Relaxed surfaces of InSb2Te4 (R-3m)

Miller indices refer to the conventional cell with roughly a = 4.4 Å, c = 41.1 Å. A slab's termination, or an adsorbate's site, needn't be the most stable one. Unless it was free, the lattice is the bulk crystal's, which may come from another functional.

A (0001) slab (1 In, 2 Sb and 4 Te atoms), relaxed in RPBE:
7
Lattice="4.2906 0 0 -2.1453 3.7158 0 0 0 25.5291" pbc="T T F"
Te 0 0 7.042
Sb 0 2.477 8.776
Te 2.145 1.239 10.827
In 0 0 12.765
Te 0 2.477 14.702
Sb 2.145 1.239 16.753
Te 0 0 18.487

A (0001) slab with H added as an adsorbate (1 H, 3 In, 6 Sb and 12 Te atoms), relaxed in RPBE with the first 15 atoms held:
22
Lattice="0 7.4316 0 -6.436 3.7158 0 0 0 25.5291" pbc="T T F"
Te 0 0 5.792
Te -2.145 3.716 5.792
Te -4.291 7.432 5.792
Sb -4.291 2.477 7.526
Sb 0 2.477 7.526
Sb -2.145 6.193 7.526
Te -2.145 1.239 9.577
Te -4.291 4.954 9.577
Te 0 4.954 9.577
In 0 0 11.515
In -2.145 3.716 11.515
In -4.291 7.432 11.515
Te -4.291 2.477 13.452
Te 0 2.477 13.452
Te -2.145 6.193 13.452
Sb 0 4.81 15.245
Sb -4.221 4.973 15.537
Sb -2.215 8.689 15.537
Te -2.15 3.727 17.219
Te -4.286 7.443 17.219
Te 0 0.155 17.493
H 0 1.66 18.26

A (0001) slab with H added as an adsorbate (1 H, 3 In, 6 Sb and 12 Te atoms), relaxed in RPBE with the first 15 atoms held:
22
Lattice="0 7.4316 0 -6.436 3.7158 0 0 0 25.5291" pbc="T T F"
Te 0 0 5.792
Te -2.145 3.716 5.792
Te -4.291 7.432 5.792
Sb -4.291 2.477 7.526
Sb 0 2.477 7.526
Sb -2.145 6.193 7.526
Te -2.145 1.239 9.577
Te -4.291 4.954 9.577
Te 0 4.954 9.577
In 0 0 11.515
In -2.145 3.716 11.515
In -4.291 7.432 11.515
Te -4.291 2.477 13.452
Te 0 2.477 13.452
Te -2.145 6.193 13.452
Sb -2.3 1.328 15.432
Sb 0 4.775 15.432
Sb -4.136 5.044 15.432
Te -2.145 3.716 17.224
Te -4.291 7.432 17.224
Te 0 0 17.302
H 0 0 19.001

A (0001) slab with OH added as an adsorbate (1 H, 3 In, 1 O, 6 Sb and 12 Te atoms), relaxed in RPBE with the first 15 atoms held:
23
Lattice="0 7.4316 0 -6.436 3.7158 0 0 0 25.5291" pbc="T T F"
Te 0 0 5.792
Te -2.145 3.716 5.792
Te -4.291 7.432 5.792
Sb -4.291 2.477 7.526
Sb 0 2.477 7.526
Sb -2.145 6.193 7.526
Te -2.145 1.239 9.577
Te -4.291 4.954 9.577
Te 0 4.954 9.577
In 0 0 11.515
In -2.145 3.716 11.515
In -4.291 7.432 11.515
Te -4.291 2.477 13.452
Te 0 2.477 13.452
Te -2.145 6.193 13.452
Sb -0.014 4.955 15.444
Sb -2.152 8.657 15.444
Sb -4.339 4.925 16.97
Te -1.711 3.466 17.387
Te -0.488 7.149 17.414
Te -4.289 7.93 17.387
O -4.465 4.852 18.995
H -3.69 5.292 19.387

A (0001) slab with OH added as an adsorbate (1 H, 3 In, 1 O, 6 Sb and 12 Te atoms), relaxed in RPBE with the first 15 atoms held:
23
Lattice="0 7.4316 0 -6.436 3.7158 0 0 0 25.5291" pbc="T T F"
Te 0 0 5.792
Te -2.145 3.716 5.792
Te -4.291 7.432 5.792
Sb -4.291 2.477 7.526
Sb 0 2.477 7.526
Sb -2.145 6.193 7.526
Te -2.145 1.239 9.577
Te -4.291 4.954 9.577
Te 0 4.954 9.577
In 0 0 11.515
In -2.145 3.716 11.515
In -4.291 7.432 11.515
Te -4.291 2.477 13.452
Te 0 2.477 13.452
Te -2.145 6.193 13.452
Sb -6.418 8.614 15.393
Sb -4.222 4.946 15.531
Sb -2.168 8.649 15.558
Te -2.113 3.71 17.227
Te -4.294 7.437 17.226
Te -6.429 3.751 17.385
O -6.207 5.201 18.89
H -0.378 1.219 19.607

A (0001) slab (3 In, 6 Sb and 12 Te atoms), relaxed in RPBE with the first 15 atoms held:
21
Lattice="0 7.4316 0 -6.436 3.7158 0 0 0 25.5291" pbc="T T F"
Te 0 0 5.792
Te -2.145 3.716 5.792
Te -4.291 7.432 5.792
Sb -4.291 2.477 7.526
Sb 0 2.477 7.526
Sb -2.145 6.193 7.526
Te -2.145 1.239 9.577
Te -4.291 4.954 9.577
Te 0 4.954 9.577
In 0 0 11.515
In -2.145 3.716 11.515
In -4.291 7.432 11.515
Te -4.291 2.477 13.452
Te 0 2.477 13.452
Te -2.145 6.193 13.452
Sb -2.143 1.24 15.493
Sb -4.287 4.955 15.498
Sb -6.432 8.671 15.493
Te 0 0 17.235
Te -2.139 3.715 17.236
Te -4.288 7.436 17.235
